Relaxed structures: Fm-3m BaF2(110) on Pnma YF3(010)

1 cell of BaF2(110) on 1 of YF3(010), with [1-10] along [001]; the film is strained by +3.5% and −0.3% in the plane and −1.4% along its normal. The learned potential PET-MAD placed the film on the substrate, for up to three pairs of terminations. DFT then relaxed up to 6 Å on each side of the interface, with the rest of the substrate held and the rest of the film rigid, and the same atoms of each slab alone.

The interface (9 Ba, 54 F and 12 Y atoms), relaxed in r2SCAN+rVV10:
75
Lattice="4.3396 0 0 0 6.3697 0 0 0 53.76" pbc="T T F"
F 3.741 1.006 7.332
F 2.769 4.191 7.332
F 1.725 0.131 8.557
Y 2.512 2.375 8.601
F 0.448 3.318 8.557
Y 3.999 5.559 8.6
F 3.79 1.052 9.917
F 2.72 4.237 9.918
F 1.651 2.14 10.752
F 0.52 5.327 10.752
Y 0.273 0.836 12.043
Y 1.893 4.021 12.043
F 3.97 3.051 12.052
F 2.541 6.234 12.053
F 1.659 2.127 13.332
F 0.511 5.311 13.332
F 3.829 1.058 14.194
F 2.68 4.243 14.194
F 1.801 0.134 15.472
Y 2.441 2.351 15.472
F 0.369 3.319 15.472
Y 4.068 5.535 15.472
F 3.829 1.058 16.749
F 2.68 4.243 16.749
F 1.659 2.127 17.612
F 0.511 5.311 17.612
Y 0.272 0.834 18.889
F 3.97 3.051 18.889
Y 1.898 4.019 18.889
F 2.539 6.236 18.889
F 1.659 2.127 20.167
F 0.511 5.311 20.167
F 3.829 1.058 21.029
F 2.68 4.243 21.029
F 1.787 0.132 22.287
Y 2.437 2.34 22.303
F 0.366 3.328 22.323
Y 4.058 5.549 22.314
F 3.775 1.048 23.616
F 2.661 4.237 23.571
F 1.602 2.082 24.43
F 0.507 5.36 24.465
Y 1.823 3.968 25.643
F 3.929 3.092 25.72
Y 0.234 0.853 25.844
F 2.592 6.181 25.855
F 1.7 2.215 26.983
F 0.692 5.224 27.06
F 3.971 1.096 27.977
Ba 1.831 0.098 29.117
F 3.965 5.209 29.685
F 1.791 1.767 31.19
Ba 3.967 3.416 31.396
F 1.796 4.884 31.482
Ba 1.789 0.188 33.485
F 3.959 1.766 33.497
F 3.96 4.969 33.526
F 1.788 1.791 35.654
Ba 3.957 3.376 35.654
F 1.785 4.96 35.654
Ba 1.787 0.191 37.799
F 3.955 1.776 37.798
F 3.958 4.976 37.799
F 1.788 1.791 39.944
Ba 3.957 3.376 39.944
F 1.785 4.96 39.943
Ba 1.785 0.191 42.075
F 3.956 1.782 42.109
F 3.957 4.968 42.109
F 1.788 1.782 44.236
F 1.786 4.972 44.237
Ba 3.954 3.377 44.335
Ba 1.786 0.19 46.255
F 3.958 1.642 46.342
F 3.96 5.099 46.358

The strained slab of Fm-3m BaF2(110) alone (9 Ba and 18 F atoms), relaxed in r2SCAN+rVV10:
27
Lattice="4.3396 0 0 0 6.3697 0 0 0 30.24" pbc="T T F"
F 3.939 1.619 6.589
F 3.942 5.079 6.556
Ba 1.767 0.18 6.667
Ba 3.936 3.368 8.588
F 1.769 1.779 8.687
F 1.768 4.964 8.687
F 3.937 1.78 10.817
F 3.939 4.966 10.816
Ba 1.767 0.189 10.85
F 1.77 1.789 12.981
Ba 3.938 3.374 12.981
F 1.767 4.958 12.98
Ba 1.768 0.189 15.125
F 3.937 1.773 15.125
F 3.939 4.974 15.126
F 1.77 1.789 17.27
Ba 3.938 3.374 17.27
F 1.767 4.958 17.27
Ba 1.767 0.189 19.401
F 3.938 1.78 19.436
F 3.938 4.966 19.436
F 1.77 1.78 21.562
F 1.767 4.969 21.564
Ba 3.936 3.374 21.662
Ba 1.767 0.188 23.582
F 3.94 1.64 23.668
F 3.941 5.097 23.684
